Relaxed structures from a DFT study of these cases:
- Hf in place of one Al atom in the top plane of the Al/Ir-terminated IrAl(110) surface
- Hf in place of one Al atom 2.2 Å below the Al/Ir-terminated IrAl(110) surface
- Hf in place of one Al atom 4.4 Å below the Al/Ir-terminated IrAl(110) surface

They can include metastable forms, forms that only their symmetry keeps from distorting, and reference structures, such as a clean host or a free molecule. Many lattices were held, and may come from another functional. Learned potentials proposed many of the starting structures, and made any amorphous part.

A slab (23 Al, 1 Hf and 24 Ir atoms), relaxed in rev-vdW-DF2 with the first 16 atoms held:
48
Lattice="7.3646 0 0 -2.4549 6.9434 0 0 0 24.1" pbc="T T F"
Al 3.682 0 5.5
Ir 6.137 0.868 5.5
Al 1.227 1.736 5.5
Ir 3.682 2.604 5.5
Al -1.227 3.472 5.5
Ir 1.227 4.34 5.5
Al 3.682 5.207 5.5
Ir -1.227 6.075 5.5
Al 0 0 7.626
Ir 2.455 0.868 7.626
Al 4.91 1.736 7.626
Ir 0 2.604 7.626
Al 2.455 3.472 7.626
Ir 4.91 4.34 7.626
Al 0 5.207 7.626
Ir 2.455 6.075 7.626
Al 3.682 0 9.74
Al 1.229 1.738 9.737
Ir 3.683 2.604 9.75
Al -1.227 3.471 9.74
Ir 1.228 4.339 9.75
Al 3.681 5.205 9.737
Ir 6.14 0.866 9.754
Ir -1.23 6.077 9.754
Al 0.001 0 11.897
Ir 2.46 0.88 11.859
Al 4.917 1.732 11.883
Ir 0.01 2.612 11.859
Al 2.456 3.472 11.912
Ir 4.902 4.332 11.859
Al -0.005 5.212 11.883
Ir 2.452 6.064 11.859
Ir 6.138 0.87 13.939
Ir -1.224 6.075 13.939
Al 3.684 0.001 14.004
Ir 3.687 2.603 13.988
Al -1.226 3.473 14.004
Ir 1.225 4.343 13.988
Al 1.222 1.728 14.07
Al 3.69 5.218 14.07
Ir 2.488 0.794 16.045
Ir -0.081 2.61 16.044
Ir 4.994 4.339 16.044
Ir 2.427 6.155 16.045
Al 0.003 0.003 16.27
Al 4.899 1.747 16.393
Hf 2.456 3.474 16.36
Al 0.014 5.202 16.393

A slab (23 Al, 1 Hf and 24 Ir atoms), relaxed in rev-vdW-DF2 with the first 16 atoms held:
48
Lattice="7.3646 0 0 -2.4549 6.9434 0 0 0 24.1" pbc="T T F"
Al 3.682 0 5.5
Ir 6.137 0.868 5.5
Al 1.227 1.736 5.5
Ir 3.682 2.604 5.5
Al -1.227 3.472 5.5
Ir 1.227 4.34 5.5
Al 3.682 5.207 5.5
Ir -1.227 6.075 5.5
Al 0 0 7.626
Ir 2.455 0.868 7.626
Al 4.91 1.736 7.626
Ir 0 2.604 7.626
Al 2.455 3.472 7.626
Ir 4.91 4.34 7.626
Al 0 5.207 7.626
Ir 2.455 6.075 7.626
Al 1.238 1.728 9.729
Al -1.228 3.471 9.739
Al 3.671 5.215 9.729
Al 1.227 6.943 9.747
Ir 6.136 0.869 9.753
Ir 3.684 2.603 9.753
Ir 1.225 4.339 9.753
Ir -1.227 6.073 9.753
Ir 0.021 2.588 11.837
Ir 4.888 4.354 11.837
Ir 2.455 0.868 11.867
Al 4.907 1.731 11.911
Al 2.455 3.471 11.896
Al 0.003 5.211 11.91
Ir 2.455 6.075 11.867
Al -2.455 6.943 11.896
Ir 6.134 0.807 13.984
Ir 3.627 2.58 13.984
Ir 1.284 4.363 13.984
Ir -1.223 6.136 13.984
Al 3.683 0 14.084
Al 1.201 1.755 14.106
Hf -1.227 3.472 14.144
Al 3.71 5.188 14.106
Ir 2.454 0.869 16.09
Ir 2.457 6.075 16.09
Ir 0.05 2.569 16.205
Ir 4.861 4.375 16.205
Al 0.001 0 16.392
Al 4.906 1.731 16.377
Al 2.456 3.472 16.392
Al 0.005 5.214 16.377

A slab (23 Al, 1 Hf and 24 Ir atoms), relaxed in rev-vdW-DF2 with the first 16 atoms held:
48
Lattice="7.3646 0 0 -2.4549 6.9434 0 0 0 24.1" pbc="T T F"
Al 3.682 0 5.5
Ir 6.137 0.868 5.5
Al 1.227 1.736 5.5
Ir 3.682 2.604 5.5
Al -1.227 3.472 5.5
Ir 1.227 4.34 5.5
Al 3.682 5.207 5.5
Ir -1.227 6.075 5.5
Al 0 0 7.626
Ir 2.455 0.868 7.626
Al 4.91 1.736 7.626
Ir 0 2.604 7.626
Al 2.455 3.472 7.626
Ir 4.91 4.34 7.626
Al 0 5.207 7.626
Ir 2.455 6.075 7.626
Al 3.682 0 9.745
Ir 6.115 0.884 9.731
Al 1.234 1.745 9.748
Al -1.227 3.471 9.745
Al 3.676 5.198 9.748
Ir -1.205 6.059 9.731
Ir 3.682 2.603 9.769
Ir 1.227 4.339 9.769
Ir 2.509 0.888 11.902
Al 4.923 1.726 11.943
Ir 0.001 2.661 11.902
Al 2.455 3.471 11.936
Ir 4.908 4.282 11.902
Al -0.014 5.217 11.943
Ir 2.401 6.055 11.902
Hf 0 -0.001 11.959
Ir 3.682 2.603 14.009
Ir 1.227 4.338 14.01
Ir 6.103 0.891 14.087
Al 1.235 1.746 14.13
Al -1.228 3.471 14.123
Al 3.674 5.195 14.129
Ir -1.194 6.05 14.086
Al 1.227 6.942 14.124
Ir 2.458 0.866 16.119
Ir -0.002 2.605 16.119
Ir 4.91 4.335 16.118
Ir 2.45 6.074 16.118
Al 4.889 1.748 16.425
Al 2.454 3.47 16.373
Al 0.019 5.191 16.426
Al 4.909 6.942 16.394
